Relaxed crystal structures

SmB3O6 (C2), relaxed in r2SCAN:
{"group": "C2", "cell": {"a": 6.148, "b": 5.973, "c": 6.452, "beta": 111.63}, "sites": [["Sm", "2a", 0, 0.68, 0], ["B", "2b", 0, -0.0472, 0.5], ["B", "4c", 0.7348, 0.1135, 0.6908], ["O", "4c", 0.8232, 0.0944, 0.5299], ["O", "4c", 0.6131, 0.3104, 0.6989], ["O", "4c", 0.7432, -0.0341, 0.8545]]}

La3SmO6 (P3m1), relaxed in r2SCAN:
{"group": "P3m1", "cell": {"a": 3.897, "c": 12.159}, "sites": [["Sm", "1b", "1/3", "2/3", 0.1225], ["La", "1b", "1/3", "2/3", 0.6219], ["La", "1c", "2/3", "1/3", 0.3707], ["La", "1c", "2/3", "1/3", 0.8805], ["O", "1b", "1/3", "2/3", 0.3126], ["O", "1b", "1/3", "2/3", 0.8224], ["O", "1c", "2/3", "1/3", 0.1676], ["O", "1c", "2/3", "1/3", 0.6747], ["O", "1a", 0, 0, 0.0006], ["O", "1a", 0, 0, 0.4921]]}

AgPt3O6 (R-3m), relaxed in r2SCAN:
{"group": "R-3m", "cell": {"a": 3.108, "c": 47.056}, "sites": [["Ag", "3a", 0, 0, 0], ["Pt", "3b", 0, 0, 0.5], ["Pt", "6c", 0, 0, 0.4084], ["O", "6c", 0, 0, 0.2789], ["O", "6c", 0, 0, 0.0953], ["O", "6c", 0, 0, 0.1867]]}

La3O3(BO3) (Amm2), relaxed in r2SCAN:
{"group": "Amm2", "cell": {"a": 11.174, "b": 3.99, "c": 7.141}, "sites": [["La", "2a", 0, 0, 0], ["La", "4c", 0.2954, 0, 0.3314], ["B", "2b", 0.5, 0, 0.5912], ["O", "2a", 0, 0, 0.329], ["O", "2b", 0.5, 0, 0.3988], ["O", "4c", 0.2114, 0, 0.9985], ["O", "4c", 0.3884, 0, 0.6742]]}

La3BiO6 (P3m1), relaxed in r2SCAN:
{"group": "P3m1", "cell": {"a": 3.925, "c": 12.146}, "sites": [["La", "1a", 0, 0, 0], ["La", "1a", 0, 0, 0.4916], ["La", "1b", "1/3", "2/3", 0.7419], ["Bi", "1b", "1/3", "2/3", 0.2408], ["O", "1a", 0, 0, 0.2869], ["O", "1a", 0, 0, 0.787], ["O", "1b", "1/3", "2/3", 0.4264], ["O", "1b", "1/3", "2/3", 0.9356], ["O", "1c", "2/3", "1/3", 0.1073], ["O", "1c", "2/3", "1/3", 0.6023]]}

La3YO6 (P3m1), relaxed in r2SCAN:
{"group": "P3m1", "cell": {"a": 3.871, "c": 12.105}, "sites": [["Y", "1b", "1/3", "2/3", 0.1225], ["La", "1b", "1/3", "2/3", 0.6217], ["La", "1c", "2/3", "1/3", 0.3671], ["La", "1c", "2/3", "1/3", 0.8835], ["O", "1b", "1/3", "2/3", 0.3065], ["O", "1b", "1/3", "2/3", 0.8228], ["O", "1c", "2/3", "1/3", 0.1616], ["O", "1c", "2/3", "1/3", 0.6741], ["O", "1a", 0, 0, 0.0022], ["O", "1a", 0, 0, 0.4881]]}

Ac3BiO6 (P3m1), relaxed in r2SCAN:
{"group": "P3m1", "cell": {"a": 4.062, "c": 12.347}, "sites": [["Ac", "1a", 0, 0, 0], ["Ac", "1a", 0, 0, 0.4803], ["Ac", "1b", "1/3", "2/3", 0.7353], ["Bi", "1b", "1/3", "2/3", 0.2329], ["O", "1a", 0, 0, 0.2722], ["O", "1a", 0, 0, 0.7805], ["O", "1b", "1/3", "2/3", 0.4115], ["O", "1b", "1/3", "2/3", 0.9307], ["O", "1c", "2/3", "1/3", 0.1047], ["O", "1c", "2/3", "1/3", 0.5891]]}

La3YO6 (Pm), relaxed in r2SCAN:
{"group": "Pm", "cell": {"a": 6.697, "b": 3.881, "c": 6.048, "beta": 90.22}, "sites": [["Y", "1a", 0.3333, 0, 0.25], ["La", "1a", 0.6653, 0, 0.7456], ["La", "1b", 0.842, 0.5, 0.2366], ["La", "1b", 0.1785, 0.5, 0.7523], ["O", "1a", 0.3373, 0, 0.6227], ["O", "1a", 0.6598, 0, 0.3321], ["O", "1a", 0.0236, 0, 0.0016], ["O", "1b", 0.8392, 0.5, 0.6352], ["O", "1b", 0.1854, 0.5, 0.3358], ["O", "1b", 0.4982, 0.5, -0.0209]]}

La3BiO6 (Pm), relaxed in r2SCAN:
{"group": "Pm", "cell": {"a": 6.772, "b": 3.942, "c": 6.102, "beta": 90.96}, "sites": [["Bi", "1a", 0.32, 0, 0.19], ["La", "1a", 0.6579, 0, 0.6799], ["La", "1b", 0.8175, 0.5, 0.1656], ["La", "1b", 0.158, 0.5, 0.6926], ["O", "1a", 0.3071, 0, 0.5512], ["O", "1a", 0.6404, 0, 0.275], ["O", "1a", -0.0359, 0, -0.0823], ["O", "1b", 0.837, 0.5, 0.5534], ["O", "1b", 0.1684, 0.5, 0.2636], ["O", "1b", 0.5162, 0.5, -0.1155]]}
